Relaxed structures from a DFT study of N on O's site in amorphous In-Ga-Zn oxide (In:Ga:Zn = 2:1:1)

They can include metastable forms and reference structures, such as a clean host or a free molecule. Learned potentials proposed many of the starting structures, and made any amorphous part.

A periodic cell (Ga18In36NO98Zn18, charge +1), relaxed in r2SCAN:
171
Lattice="12.9428 0 0 0 12.9428 0 0 0 12.9428" pbc="T T T"
O 3.304 5.818 0.008
O 9.169 3.964 0.133
O 6.978 8.873 0.142
O 1.843 2.667 0.204
O 8.608 11.663 0.179
O 2.371 12.516 0.435
O 10.094 0.947 0.549
In 12.407 9.283 0.538
Zn 5.481 10.079 0.745
In 3.589 1.342 0.781
O 10.049 8.705 0.833
O 12.243 2.981 0.861
In 1.354 6.341 0.931
Zn 7.029 7.111 0.859
Zn 8.481 9.899 0.931
In 4.942 4.906 1.085
O 3.648 9.508 1.258
O 11.139 11.248 1.37
O 5.94 11.794 1.414
Zn 2.604 11.18 1.796
In 7.075 2.039 1.931
Ga 0.903 2.887 1.922
Ga 8.738 4.537 1.895
Zn 9.355 12.367 1.95
O 5.483 6.846 2.043
O 12.492 7.66 1.964
In 10.812 2.074 2.099
O 10.739 5.148 2.052
O 0.796 10.285 2.066
O 6.736 4.167 2.193
O 8.312 6.367 2.188
O 5.062 1.709 2.311
O 1.009 4.72 2.281
In 10.332 7.205 2.26
O 2.371 2.017 2.734
Ga 12.35 11.507 2.69
O 8.991 2.887 2.772
O 3.799 4.694 2.818
O 2.301 7.065 2.814
O 8.343 10.601 2.809
O 7.763 0.315 2.896
In 4.152 8.189 2.978
Ga 6.701 11.606 3.065
O 0.328 0.027 3.221
Zn 12.126 4.648 3.335
In 0.94 8.621 3.31
O 10.541 0.39 3.382
O 12.408 2.714 3.433
O 3.095 12.103 3.427
O 5.45 9.825 3.469
Ga 2.196 5.311 3.575
In 6.398 5.776 3.65
Ga 2.019 0.564 3.829
In 4.299 2.961 3.773
O 11.623 10.495 4.041
O 10.155 7.788 4.27
In 9.573 10.057 4.417
In 8.836 1.04 4.567
O 0.061 5.764 4.597
O 2.781 9.22 4.603
O 5.058 7.158 4.7
In 12.116 0.998 4.791
In 4.127 10.957 4.846
O 6.035 12.093 4.776
Zn 6.181 8.723 4.973
O 5.413 4.402 5.085
O 7.912 5.471 5.099
O 2.473 4.525 5.19
Zn 11.716 7.217 5.226
O 0.194 8.58 5.169
O 7.227 2.261 5.253
O 1.256 1.321 5.424
O 4.024 1.732 5.389
Zn 8.695 7.193 5.494
O 7.964 9.133 5.456
O 8.837 11.982 5.475
Zn 5.804 0.953 5.553
O 10.406 1.68 5.812
Ga 12.434 10.267 5.792
Ga 7.049 3.99 5.925
O 12.453 12.149 6.121
In 4.149 5.825 6.216
Ga 0.732 5.602 6.336
Ga 2.096 8.666 6.294
O 5.392 9.926 6.379
O 10.681 9.87 6.402
O 3.021 11.911 6.379
In 2.486 2.786 6.483
O 2.19 6.803 6.497
In 7.155 11.089 6.545
Zn 1.283 12.654 6.64
Zn 10.272 11.806 6.796
O 12.169 6.601 7.01
O 0.79 9.781 7.17
O 8.95 7.457 7.409
O 5.881 12.904 7.386
O 0.919 4.164 7.533
Ga 9.931 1.705 7.583
O 3.686 4.222 7.627
O 5.338 6.98 7.553
O 6.886 4.452 7.724
Ga 4.018 12.728 7.692
O 3.185 9.005 7.83
Ga 9.581 9.165 7.805
O 2.722 1.19 7.945
Ga 4.992 8.82 7.866
O 8.132 1.828 8.002
Zn 12.752 8.131 8.002
O 8.665 10.756 8.015
O 10.401 0.046 8.227
O 10.409 3.31 8.271
In 7.252 6.663 8.407
Zn 5.257 3.71 8.639
Ga 6.813 0.863 8.825
Zn 8.506 3.707 8.822
Zn 2.292 4.901 8.819
Zn 10.551 6.468 8.767
O 6.486 9.124 8.848
O 0.026 1.698 8.856
O 10.951 8.493 8.854
In 1.986 10.3 9.028
O 3.799 11.525 9.025
In 12.233 3.736 9.134
O 0.152 11.453 9.348
O 5.445 1.93 9.405
O 8.914 5.586 9.365
Ga 1.777 1.528 9.49
O 12.146 5.741 9.63
In 11.875 0.171 9.687
O 0.755 8.601 9.657
Zn 8.966 11.899 9.735
O 7.275 12.72 10.221
O 1.538 3.19 10.346
In 11.981 9.847 10.265
O 2.392 5.909 10.379
O 6.82 6.908 10.447
O 4.735 4.329 10.464
O 7.828 3.297 10.697
O 2.243 0.366 10.779
O 10.063 0.459 10.787
N 10 10.583 10.794
In 0.489 6.856 10.871
In 6.557 9.093 10.906
O 9.062 9.397 11.037
In 4.045 12.103 10.98
In 4.826 6.286 11.108
O 11.312 3.263 11.171
O 4.52 8.282 11.158
O 2.427 10.682 11.211
In 5.863 2.546 11.41
In 8.078 5.316 11.366
O 12.656 0.373 11.736
In 2.815 4.129 11.743
O 11.783 8.206 11.681
O 5.59 10.824 11.745
In 9.292 2.12 11.874
Ga 1.199 12.112 11.916
In 0.113 2.369 11.967
Ga 9.989 8.095 11.98
O 4.915 0.645 12.11
O 12.744 10.819 12.117
O 9.701 6.335 12.194
In 2.996 8.996 12.257
O 0.175 5.404 12.427
In 10.673 12.072 12.404
In 6.82 12.499 12.447
O 6.359 5.638 12.624
O 1.267 8.054 12.686
O 7.325 1.642 12.815
In 11.155 4.78 12.755
O 4.455 3.187 12.874

A periodic cell (Ga18In36NO98Zn18, charge +1), relaxed in HSE06:
171
Lattice="12.9428 0 0 0 12.9428 0 0 0 12.9428" pbc="T T T"
O 3.305 5.782 0.01
O 9.185 3.97 0.12
O 6.977 8.876 0.142
O 1.845 2.668 0.187
O 8.598 11.679 0.177
O 2.382 12.518 0.429
O 10.096 0.959 0.548
In 12.436 9.264 0.537
In 3.593 1.347 0.763
O 10.047 8.69 0.85
Zn 5.479 10.086 0.762
O 12.25 2.969 0.856
In 1.369 6.325 0.922
Zn 7.022 7.112 0.869
Zn 8.491 9.91 0.925
In 4.947 4.891 1.079
O 3.644 9.506 1.262
O 11.127 11.268 1.364
O 5.954 11.8 1.419
Zn 2.593 11.182 1.798
In 7.078 2.051 1.92
Ga 0.905 2.89 1.906
Ga 8.748 4.548 1.877
Zn 9.356 12.384 1.946
O 10.75 5.161 2.041
O 5.477 6.83 2.049
O 12.497 7.674 1.972
In 10.81 2.084 2.093
O 0.784 10.276 2.081
O 6.736 4.171 2.181
O 8.325 6.366 2.176
O 5.064 1.73 2.289
O 1.02 4.718 2.278
In 10.341 7.204 2.271
O 2.364 2.006 2.708
O 8.993 2.903 2.745
Ga 12.333 11.492 2.688
O 3.803 4.674 2.806
O 2.308 7.058 2.808
O 8.345 10.622 2.813
O 7.763 0.346 2.904
In 4.154 8.177 2.979
Ga 6.72 11.638 3.064
O 0.305 0.015 3.217
Zn 12.135 4.642 3.331
In 0.956 8.608 3.306
O 10.528 0.424 3.385
O 12.403 2.707 3.421
O 3.074 12.101 3.433
O 5.424 9.814 3.467
Ga 2.209 5.304 3.567
In 6.389 5.761 3.644
Ga 1.992 0.563 3.797
In 4.299 2.953 3.762
O 11.585 10.519 4.051
O 10.161 7.783 4.271
In 9.561 10.061 4.42
In 8.841 1.042 4.577
O 0.064 5.758 4.599
O 2.784 9.215 4.605
O 5.061 7.146 4.691
In 12.113 0.998 4.781
In 4.127 10.957 4.83
O 6.032 12.089 4.769
Zn 6.164 8.731 4.971
O 5.415 4.402 5.074
O 7.897 5.479 5.089
O 0.192 8.61 5.147
O 2.486 4.53 5.183
Zn 11.738 7.224 5.22
O 7.245 2.26 5.271
O 1.263 1.333 5.396
O 4.043 1.766 5.393
O 7.958 9.138 5.432
Zn 8.699 7.197 5.493
O 8.822 11.987 5.48
Zn 5.809 0.955 5.564
O 10.413 1.653 5.825
Ga 12.426 10.278 5.788
Ga 7.048 3.996 5.914
O 12.478 12.151 6.103
In 4.153 5.827 6.211
Ga 0.738 5.61 6.337
Ga 2.099 8.672 6.295
O 5.4 9.933 6.384
O 10.678 9.877 6.412
O 3.044 11.916 6.361
In 2.493 2.796 6.471
O 2.199 6.808 6.482
In 7.155 11.084 6.535
Zn 1.307 12.669 6.599
Zn 10.252 11.802 6.806
O 12.189 6.615 7.006
O 0.786 9.771 7.169
O 8.91 7.475 7.412
O 5.874 12.905 7.395
O 0.922 4.162 7.521
O 5.352 6.992 7.531
Ga 9.939 1.695 7.595
O 3.689 4.23 7.617
O 6.888 4.449 7.714
Ga 4.013 12.722 7.691
O 3.182 9.015 7.832
Ga 9.575 9.164 7.807
O 2.713 1.193 7.933
Ga 4.988 8.825 7.864
O 8.146 1.812 8.023
Zn 12.736 8.148 8.007
O 8.65 10.749 8.009
O 10.417 0.038 8.237
O 10.415 3.301 8.273
In 7.242 6.649 8.406
Zn 5.256 3.714 8.638
Ga 6.816 0.856 8.832
Zn 8.507 3.697 8.825
Zn 2.288 4.882 8.822
Zn 10.547 6.471 8.804
O 0.017 1.698 8.893
O 10.933 8.492 8.866
O 6.439 9.143 8.891
In 1.97 10.29 9.036
O 3.76 11.541 9.03
In 12.227 3.729 9.138
O 5.467 1.94 9.413
O 8.899 5.586 9.359
O 0.141 11.435 9.373
Ga 1.777 1.518 9.487
O 12.154 5.728 9.627
In 11.879 0.16 9.7
O 0.743 8.597 9.67
Zn 8.975 11.893 9.746
O 7.281 12.718 10.226
O 1.56 3.174 10.346
In 11.983 9.841 10.29
O 2.372 5.891 10.386
O 6.802 6.897 10.435
O 4.731 4.334 10.465
O 7.832 3.305 10.714
O 2.236 0.351 10.772
O 10.074 0.471 10.796
N 10.02 10.581 10.815
In 0.49 6.844 10.869
In 6.507 9.08 10.928
In 4.032 12.096 10.982
In 4.833 6.27 11.129
O 9.101 9.432 11.087
O 11.337 3.268 11.175
O 4.512 8.249 11.218
O 2.432 10.67 11.212
In 5.87 2.539 11.407
In 8.076 5.324 11.357
O 12.66 0.365 11.739
In 2.825 4.116 11.73
O 11.794 8.205 11.695
O 5.573 10.827 11.752
In 9.288 2.118 11.882
Ga 1.2 12.107 11.919
In 0.114 2.355 11.964
Ga 10.002 8.097 12
O 4.912 0.638 12.097
O 12.765 10.806 12.14
O 9.706 6.335 12.155
In 2.989 9.004 12.271
O 0.153 5.432 12.44
In 10.66 12.075 12.405
In 6.811 12.496 12.442
O 6.364 5.638 12.624
In 11.156 4.781 12.745
O 1.284 8.037 12.694
O 7.319 1.639 12.813
O 4.465 3.181 12.856

A periodic cell (Ga18In36NO98Zn18, net moment 1 μB), relaxed in r2SCAN:
171
Lattice="12.9428 0 0 0 12.9428 0 0 0 12.9428" pbc="T T T"
O 8.742 11.636 0.079
O 9.166 3.997 0.161
O 6.99 8.871 0.161
O 1.84 2.619 0.259
In 12.383 9.334 0.516
O 2.439 12.516 0.51
O 10.109 0.982 0.574
O 9.983 8.704 0.708
Zn 5.479 10.075 0.698
In 3.63 1.32 0.846
O 12.247 2.961 0.895
In 1.375 6.32 0.905
Zn 7.014 7.115 0.871
Zn 8.471 9.917 0.939
In 4.962 4.908 1.109
O 11.293 11.249 1.229
O 3.659 9.516 1.25
O 6.052 11.747 1.403
Ga 8.741 4.55 1.914
O 12.442 7.705 1.926
Zn 2.644 11.179 1.865
Zn 9.366 12.354 1.923
In 7.076 2.048 2.009
Ga 0.905 2.862 1.976
O 0.849 10.293 2.036
O 10.737 5.184 2.067
O 5.486 6.85 2.071
In 10.82 2.078 2.161
O 6.757 4.188 2.232
O 8.302 6.381 2.206
In 10.297 7.256 2.22
O 0.976 4.722 2.295
O 5.068 1.715 2.397
Ga 12.403 11.536 2.652
O 2.363 2.011 2.825
O 9.005 2.903 2.791
O 3.761 4.706 2.782
O 2.272 7.065 2.797
O 8.418 10.614 2.819
O 7.79 0.294 2.912
In 4.139 8.197 2.978
Ga 6.722 11.558 3.093
O 0.375 0.042 3.224
In 0.913 8.632 3.262
O 10.564 0.322 3.359
Zn 12.108 4.651 3.358
O 12.412 2.71 3.476
O 5.451 9.838 3.466
O 3.131 12.121 3.473
Ga 2.166 5.313 3.59
In 6.45 5.817 3.688
In 4.228 3.003 3.82
O 11.662 10.406 3.889
Ga 2.047 0.556 3.966
O 10.105 7.771 4.261
In 9.609 10.034 4.484
In 8.858 0.938 4.614
O 2.788 9.219 4.586
O 0.048 5.727 4.662
O 5.03 7.158 4.698
In 12.14 0.95 4.823
O 6.054 12.078 4.783
In 4.119 10.966 4.902
Zn 6.164 8.719 4.954
O 2.586 4.427 5.127
O 5.45 4.402 5.066
O 0.218 8.536 5.133
O 7.265 2.245 5.245
O 7.896 5.563 5.244
Zn 11.679 7.25 5.195
O 4.019 1.71 5.414
Zn 5.814 0.954 5.507
O 7.926 9.147 5.458
O 1.241 1.259 5.552
O 8.849 11.934 5.569
Zn 8.722 7.316 5.681
Ga 12.43 10.271 5.671
O 10.419 1.734 5.755
Ga 7.067 3.97 5.923
O 12.433 12.112 6.013
In 4.122 5.785 6.188
Ga 2.069 8.631 6.256
O 10.77 9.789 6.339
Ga 0.609 5.673 6.441
O 5.393 9.919 6.373
O 2.982 11.953 6.405
In 2.443 2.767 6.513
O 2.15 6.764 6.46
In 7.163 11.052 6.598
Zn 1.142 12.505 6.948
O 12.051 6.696 7.036
Zn 10.236 11.525 6.979
O 0.8 9.794 7.104
O 5.915 12.932 7.358
Ga 9.991 1.698 7.535
O 5.328 6.937 7.504
O 0.884 4.204 7.553
O 3.668 4.223 7.632
O 8.853 7.54 7.635
O 6.853 4.338 7.744
Ga 4.023 12.817 7.652
Ga 5.025 8.771 7.826
O 3.21 8.96 7.778
Zn 12.547 8.377 7.888
O 2.856 1.326 8.05
O 8.195 1.795 8.016
O 10.466 0.037 8.142
O 8.645 10.778 8.15
O 10.438 3.306 8.244
In 7.2 6.445 8.357
Zn 5.184 3.627 8.664
Zn 10.545 6.49 8.73
Ga 9.104 9.078 8.723
Ga 6.836 0.858 8.803
Zn 2.281 4.875 8.841
O 6.48 9.142 8.837
O 0.015 1.728 8.918
Zn 8.542 3.633 8.861
In 2.147 10.345 8.941
O 0.743 11.961 8.878
O 10.92 8.613 8.983
O 3.965 11.559 8.962
In 12.215 3.737 9.195
O 5.474 1.883 9.446
O 8.935 5.515 9.366
Ga 1.766 1.461 9.523
In 11.942 0.06 9.612
O 12.146 5.773 9.616
O 0.79 8.679 9.587
Zn 9.054 12.123 9.72
O 7.33 12.77 10.243
O 6.637 6.729 10.332
In 12.171 9.864 10.304
O 1.515 3.176 10.387
O 2.413 5.935 10.365
O 4.66 4.237 10.502
N 10.627 11.258 10.487
O 8.716 8.837 10.607
O 10.131 0.733 10.721
O 7.795 3.31 10.731
In 0.505 6.881 10.828
O 2.399 0.463 10.888
In 6.536 8.982 10.906
In 4.205 12.144 10.899
In 4.694 6.239 11.092
O 2.584 10.74 11.124
O 11.325 3.32 11.218
O 4.512 8.256 11.247
In 8.037 5.349 11.349
In 5.874 2.517 11.451
O 12.744 0.332 11.7
O 11.724 8.299 11.66
O 5.679 10.815 11.718
In 2.823 4.025 11.785
Ga 9.897 8.099 11.831
In 9.267 2.202 11.927
Ga 1.377 12.152 11.94
In 0.098 2.359 11.988
O 0.127 10.735 12.051
O 4.992 0.619 12.166
O 9.706 6.328 12.158
In 2.956 9.066 12.248
O 0.161 5.439 12.41
In 10.803 12.268 12.384
In 6.901 12.486 12.461
O 6.342 5.657 12.634
O 1.266 8.029 12.639
In 11.152 4.822 12.779
O 7.355 1.643 12.886
O 4.485 3.15 12.94
O 3.293 5.748 12.939

A periodic cell (Ga18In36NO98Zn18, net moment 1 μB), relaxed in HSE06:
171
Lattice="12.9428 0 0 0 12.9428 0 0 0 12.9428" pbc="T T T"
O 8.733 11.652 0.1
O 9.196 3.989 0.15
O 6.989 8.877 0.17
O 1.859 2.62 0.258
In 12.407 9.335 0.516
O 2.457 12.517 0.5
O 10.108 0.99 0.588
O 9.952 8.674 0.72
Zn 5.481 10.084 0.702
In 3.642 1.323 0.819
O 12.269 2.94 0.901
In 1.386 6.307 0.893
Zn 7.017 7.117 0.877
Zn 8.473 9.926 0.954
In 4.989 4.894 1.079
O 3.659 9.514 1.247
O 11.324 11.229 1.203
O 6.062 11.753 1.406
Ga 8.759 4.557 1.893
O 12.444 7.727 1.929
Zn 2.639 11.182 1.866
Zn 9.338 12.388 1.935
In 7.088 2.058 1.99
Ga 0.914 2.86 1.976
O 10.755 5.199 2.045
O 5.483 6.835 2.068
O 0.853 10.277 2.063
In 10.823 2.089 2.16
O 6.765 4.186 2.208
O 8.316 6.372 2.197
In 10.306 7.255 2.233
O 0.999 4.721 2.303
O 5.077 1.72 2.359
Ga 12.401 11.516 2.647
O 2.365 2.006 2.825
O 9.012 2.919 2.77
O 3.81 4.659 2.755
O 2.293 7.051 2.782
O 8.412 10.644 2.832
O 7.773 0.326 2.934
In 4.15 8.196 2.968
Ga 6.72 11.583 3.099
O 0.352 0.038 3.21
In 0.928 8.603 3.263
O 10.543 0.352 3.363
Zn 12.115 4.644 3.358
O 12.409 2.704 3.471
Ga 2.247 5.289 3.538
O 5.423 9.839 3.471
O 3.105 12.115 3.489
In 6.438 5.797 3.671
In 4.254 2.968 3.803
Ga 2.018 0.552 3.948
O 11.621 10.439 3.895
O 10.089 7.79 4.257
In 9.595 10.045 4.489
In 8.86 0.942 4.63
O 2.789 9.204 4.593
O 12.892 5.732 4.695
O 5.028 7.144 4.678
In 12.139 0.948 4.816
O 6.038 12.073 4.786
In 4.106 10.964 4.903
O 5.447 4.399 5.049
Zn 6.135 8.727 4.959
O 2.582 4.46 5.113
O 0.202 8.559 5.112
O 7.875 5.572 5.224
Zn 11.662 7.266 5.211
O 7.28 2.248 5.264
O 4.044 1.745 5.428
O 7.907 9.166 5.437
Zn 5.827 0.951 5.531
O 1.244 1.275 5.532
O 8.827 11.943 5.585
Zn 8.7 7.332 5.672
Ga 12.417 10.281 5.658
O 10.427 1.699 5.777
Ga 7.061 3.98 5.908
O 12.455 12.117 5.99
In 4.115 5.794 6.173
Ga 2.062 8.634 6.262
O 10.765 9.803 6.336
Ga 0.587 5.682 6.435
O 5.387 9.924 6.383
O 2.984 11.962 6.402
In 2.448 2.779 6.492
O 2.134 6.77 6.464
In 7.157 11.037 6.594
Zn 10.207 11.518 6.997
Zn 1.139 12.487 6.955
O 12.043 6.713 7.059
O 0.792 9.792 7.095
O 5.905 12.931 7.372
O 0.889 4.214 7.544
O 5.326 6.947 7.482
Ga 10.003 1.677 7.554
O 3.668 4.235 7.61
O 8.793 7.564 7.626
O 6.858 4.341 7.728
Ga 4.013 12.821 7.654
Ga 5.01 8.774 7.834
O 3.197 8.971 7.787
Zn 12.528 8.401 7.892
O 2.847 1.337 8.04
O 8.211 1.776 8.034
O 10.485 0.018 8.174
O 8.626 10.763 8.156
O 10.457 3.278 8.263
In 7.189 6.435 8.342
Zn 5.182 3.642 8.655
Zn 10.567 6.487 8.742
Ga 9.091 9.065 8.738
Ga 6.835 0.857 8.807
Zn 2.284 4.904 8.816
O 0.029 1.732 8.944
Zn 8.552 3.628 8.854
O 6.427 9.163 8.874
O 0.689 11.917 8.893
O 10.899 8.598 8.997
In 2.131 10.341 8.954
O 3.926 11.58 8.969
In 12.223 3.731 9.206
O 8.936 5.518 9.336
O 5.493 1.904 9.443
Ga 1.786 1.478 9.528
In 11.951 0.085 9.641
O 12.169 5.755 9.627
O 0.772 8.682 9.597
Zn 9.056 12.126 9.723
O 6.632 6.716 10.308
In 12.167 9.858 10.322
O 7.336 12.784 10.252
O 1.532 3.164 10.412
O 2.413 5.938 10.359
O 4.662 4.25 10.495
N 10.605 11.221 10.535
O 8.705 8.834 10.623
O 10.149 0.725 10.75
O 7.809 3.319 10.74
In 0.516 6.875 10.827
O 2.391 0.435 10.869
In 6.529 8.981 10.921
In 4.202 12.127 10.903
In 4.707 6.234 11.093
O 2.605 10.719 11.125
O 11.367 3.318 11.228
In 8.039 5.359 11.316
O 4.531 8.233 11.305
In 5.891 2.509 11.437
O 12.746 0.323 11.713
O 11.717 8.313 11.682
O 5.684 10.822 11.72
In 2.846 4.017 11.773
Ga 9.894 8.094 11.846
In 9.275 2.2 11.929
Ga 1.383 12.142 11.939
In 0.116 2.345 12.001
O 0.166 10.713 12.047
O 4.995 0.614 12.144
O 9.711 6.314 12.111
In 2.961 9.058 12.254
O 0.147 5.467 12.422
In 10.784 12.278 12.404
In 6.897 12.486 12.459
O 6.358 5.666 12.618
O 1.286 8.012 12.636
In 11.155 4.825 12.76
O 7.359 1.638 12.876
O 4.507 3.144 12.91
O 3.296 5.717 12.939

A periodic cell (Ga18In36NO98Zn18, charge -1), relaxed in r2SCAN:
171
Lattice="12.9428 0 0 0 12.9428 0 0 0 12.9428" pbc="T T T"
O 4.499 3.131 0.013
O 8.742 11.612 0.029
O 9.18 3.987 0.184
O 6.97 8.872 0.171
O 1.847 2.604 0.252
In 12.372 9.34 0.543
O 2.467 12.5 0.529
O 10.094 0.953 0.597
O 9.958 8.697 0.72
Zn 5.457 10.084 0.701
In 3.646 1.303 0.852
O 12.253 2.948 0.877
In 1.418 6.29 0.895
Zn 7.006 7.117 0.879
Zn 8.456 9.921 0.929
In 4.961 4.898 1.112
O 11.288 11.263 1.198
O 3.639 9.514 1.251
O 6.067 11.748 1.397
Ga 8.749 4.548 1.928
Zn 2.623 11.162 1.88
Zn 9.385 12.357 1.88
In 7.081 2.048 2.011
Ga 0.906 2.86 1.954
O 12.42 7.726 1.96
In 10.827 2.071 2.148
O 10.739 5.192 2.078
O 5.478 6.844 2.075
O 0.83 10.303 2.072
O 6.758 4.185 2.239
O 8.298 6.38 2.218
In 10.291 7.261 2.238
O 0.98 4.716 2.289
O 5.075 1.711 2.413
Ga 12.366 11.556 2.649
O 2.368 2.019 2.813
O 9.014 2.899 2.8
O 3.748 4.713 2.785
O 2.268 7.066 2.797
O 8.426 10.622 2.806
O 7.809 0.295 2.902
In 4.132 8.193 2.978
Ga 6.743 11.57 3.083
O 0.368 0.058 3.199
In 0.911 8.63 3.275
O 10.582 0.312 3.364
Zn 12.118 4.659 3.354
O 12.413 2.72 3.467
O 5.445 9.829 3.455
O 3.132 12.13 3.464
Ga 2.142 5.319 3.609
In 6.444 5.817 3.693
In 4.227 3.012 3.821
Ga 2.038 0.56 3.933
O 11.637 10.423 3.895
O 10.114 7.769 4.283
In 9.602 10.054 4.49
In 8.87 0.939 4.606
O 0.099 5.738 4.644
O 2.779 9.23 4.591
O 5.026 7.158 4.7
In 12.14 0.969 4.817
O 6.059 12.076 4.766
In 4.133 10.968 4.881
Zn 6.157 8.717 4.953
O 2.593 4.431 5.136
O 5.447 4.409 5.071
O 7.272 2.252 5.23
O 7.895 5.561 5.241
Zn 11.697 7.259 5.208
O 0.221 8.573 5.154
O 4.048 1.728 5.424
O 7.92 9.159 5.436
Zn 5.832 0.95 5.494
O 1.258 1.28 5.525
O 8.832 11.937 5.573
O 10.419 1.781 5.728
Zn 8.715 7.323 5.682
Ga 12.416 10.297 5.684
Ga 7.066 3.969 5.924
O 12.478 12.131 5.983
In 4.113 5.791 6.205
Ga 2.047 8.657 6.267
Ga 0.638 5.669 6.444
O 2.156 6.787 6.439
O 10.763 9.81 6.357
O 5.39 9.915 6.367
O 3.03 11.969 6.377
In 2.465 2.771 6.52
In 7.159 11.04 6.622
Zn 1.199 12.555 6.864
O 12.085 6.687 7.025
Zn 10.193 11.521 7.016
O 0.768 9.824 7.148
O 5.951 12.929 7.343
Ga 9.985 1.742 7.515
O 0.883 4.176 7.527
O 5.298 6.961 7.511
O 3.672 4.225 7.645
O 8.771 7.559 7.618
Ga 4.054 12.836 7.638
O 6.836 4.347 7.741
Ga 4.994 8.795 7.835
O 3.181 8.999 7.781
Zn 12.546 8.359 7.92
O 2.896 1.344 8.049
O 8.184 1.833 8.002
O 10.448 0.083 8.083
O 10.423 3.359 8.214
O 8.645 10.748 8.17
In 7.167 6.444 8.353
Zn 5.18 3.597 8.667
Ga 9.114 9.048 8.743
Ga 6.874 0.841 8.805
Zn 10.549 6.458 8.797
O 0.958 12.225 8.826
Zn 8.531 3.642 8.876
Zn 2.248 4.735 8.903
O 6.424 9.184 8.859
In 2.127 10.409 8.931
O 3.995 11.578 8.945
O 12.89 1.725 8.959
O 10.892 8.475 8.994
In 12.205 3.722 9.195
O 5.501 1.858 9.445
O 8.916 5.53 9.371
Ga 1.698 1.244 9.457
In 11.89 0.021 9.602
O 12.193 5.758 9.603
O 0.783 8.683 9.607
Zn 9.108 12.091 9.777
O 7.335 12.713 10.222
O 1.55 3.129 10.337
O 6.589 6.726 10.322
O 2.429 5.912 10.354
In 12.122 9.778 10.37
N 10.8 11.293 10.397
O 4.669 4.215 10.508
O 8.693 8.803 10.62
O 10.044 0.804 10.731
O 7.765 3.346 10.74
In 0.534 6.858 10.837
O 2.421 0.485 10.944
In 6.506 8.978 10.915
In 4.215 12.163 10.882
In 4.642 6.234 11.082
O 2.599 10.761 11.082
O 11.351 3.356 11.216
In 8.004 5.37 11.347
O 4.49 8.25 11.292
In 5.878 2.514 11.451
O 12.764 0.332 11.741
O 11.723 8.22 11.723
O 5.661 10.815 11.727
In 2.84 3.957 11.768
Ga 9.882 8.083 11.85
In 9.252 2.219 11.939
In 0.116 2.359 11.947
Ga 1.38 12.159 11.972
O 0.226 10.668 12.089
O 5.01 0.616 12.166
O 9.682 6.311 12.167
In 2.916 9.107 12.237
In 10.79 12.285 12.306
O 0.173 5.427 12.42
In 6.909 12.481 12.439
O 6.332 5.667 12.642
O 1.283 7.998 12.651
In 11.159 4.822 12.781
O 7.35 1.644 12.892
O 3.299 5.697 12.922
